Relaxed crystal structures

BaMnP2 (P21/m), relaxed in r2SCAN:
{"group": "P2_1/m", "cell": {"a": 4.139, "b": 3.915, "c": 11.546, "beta": 92.92}, "sites": [["Ba", "2e", 0.7152, 0.25, 0.2209], ["Mn", "2e", 0.2504, 0.25, 0.504], ["P", "2e", 0.1656, 0.25, 0.0058], ["P", "2e", 0.7668, 0.25, 0.6202]]}
